Relaxed point defects in Al2Cr3O12 (Pbcn)

Each is one defect in a periodic cell, named by the atoms that it adds and removes. Nearby atoms may have rearranged, and its site needn't be the most stable one. Unless it was free, the lattice is the bulk crystal's, which may come from another functional.

One O vacancy (Al16Cr24O95, net moment 2 μB), relaxed in r2SCAN:
135
Lattice="0 8.0901 -8.034 0 8.0901 8.034 11.854 16.1802 0" pbc="T T T"
O 6.828 17.992 -6.868
O 8.932 20.282 -6.936
O 10.94 22.048 -6.883
Cr 11.842 25.13 -6.042
O 6.865 20.06 -5.205
O 10.889 24.123 -5.193
O 2.935 12.201 -5.141
O 0.799 9.914 -4.978
O 5.108 13.939 -4.966
Al 6.949 18.165 -4.951
Al 10.811 22.218 -4.958
O 7.089 16.308 -4.784
O 8.827 18.357 -4.785
O 10.666 20.359 -4.797
O 8.94 22.41 -4.787
Cr 2.031 13.045 -4.21
Cr 3.884 17.095 -4.199
Cr 9.811 19.316 -3.852
Cr 7.937 15.26 -3.84
O 2.92 9.957 -3.299
O 1.189 12.006 -3.259
O 3.001 14.022 -3.279
O 4.747 16.053 -3.265
Al 1.058 10.149 -3.135
Al 4.869 14.192 -3.119
O 6.72 18.419 -3.102
O 11.045 22.467 -3.109
O 0.959 8.237 -2.885
O 8.834 16.1 -2.901
O 8.907 20.166 -2.928
O 8.855 24.211 -2.916
O 10.913 26.481 -2.89
O 4.872 12.291 -2.833
O 6.814 14.341 -2.843
O 10.917 18.415 -2.835
O 6.842 22.45 -2.849
Cr 5.851 11.288 -2.006
Cr 5.924 19.387 -2.029
Cr 11.849 23.423 -2.03
O 0.897 10.327 -1.288
O 6.84 12.266 -1.163
O 4.99 14.359 -1.203
O 10.867 16.339 -1.165
O 6.892 20.376 -1.173
O 10.893 24.415 -1.151
O 2.977 7.979 -1.142
O 2.992 16.141 -1.139
O 0.79 6.264 -0.969
O 0.804 14.406 -0.963
O 5.123 18.422 -0.959
Al 10.826 26.317 -1.002
O 5.036 10.331 -0.934
Al 6.936 14.176 -0.933
Al 10.794 18.231 -0.93
Al 6.963 22.277 -0.928
O 8.804 13.996 -0.762
O 7.09 16.038 -0.763
O 8.921 18.045 -0.758
O 10.656 20.088 -0.769
O 8.828 22.097 -0.754
O 7.134 24.145 -0.758
O 10.652 28.196 -0.808
O 8.993 26.145 -0.698
Cr 2.027 3.123 -0.207
Cr 3.887 7.152 -0.205
Cr 3.888 15.291 -0.208
Cr 7.944 17.085 0.174
Cr 9.803 21.128 0.176
Cr 7.977 25.181 0.199
Cr 9.81 29.228 0.153
Cr 1.425 10.785 0.325
O 1.26 12.364 0.594
O 1.168 4.154 0.741
O 2.923 6.167 0.709
O 4.719 8.211 0.744
O 2.903 10.176 0.708
O 2.906 14.34 0.726
O 4.749 16.322 0.737
O 3.015 18.35 0.721
O 11.555 26.254 0.776
Al 1.029 6.004 0.892
Al 4.834 10.066 0.904
O 6.687 13.913 0.911
Al 1.034 14.198 0.879
O 11.029 18 0.928
Al 4.888 18.181 0.891
O 6.715 22.034 0.925
O 4.897 11.959 1.141
O 0.964 16.068 1.122
O 8.846 16.244 1.108
O 4.95 20.077 1.133
O 8.897 20.285 1.104
O 8.865 24.34 1.149
O 1.007 7.837 1.157
O 6.829 18.004 1.172
O 10.923 22.029 1.175
Cr 0.068 8.851 2.044
Cr 5.885 12.951 1.981
Cr 5.912 21.068 1.995
O 0.902 5.833 2.822
O 4.99 9.907 2.808
O 0.907 13.949 2.786
O 5 18.001 2.805
O 2.977 8.157 2.913
O 2.899 12.171 2.883
O 2.983 16.24 2.874
O 6.872 20.076 2.857
O 10.854 24.108 2.89
O 0.798 9.912 3.125
O 5.109 13.928 3.057
Al 6.936 18.176 3.093
Al 10.8 22.234 3.094
O 10.641 20.367 3.248
O 7.094 16.314 3.25
O 8.8 18.358 3.252
O 8.916 22.39 3.268
Cr 2.02 13.046 3.81
Cr 3.89 17.081 3.804
Cr 7.958 15.274 4.184
Cr 9.787 19.318 4.178
O 3.016 14.002 4.727
O 4.743 16.038 4.746
O 2.916 9.967 4.772
O 1.169 12.025 4.772
Al 1.03 10.15 4.921
Al 4.892 14.181 4.91
O 6.652 18.423 4.947
O 11.038 22.457 4.951
O 8.891 20.145 5.132
O 0.951 8.245 5.153
O 4.956 12.286 5.15
Cr 11.834 23.442 6.005
O 0.901 10.308 6.832
O 5.024 14.355 6.823
O 2.92 12.064 6.893
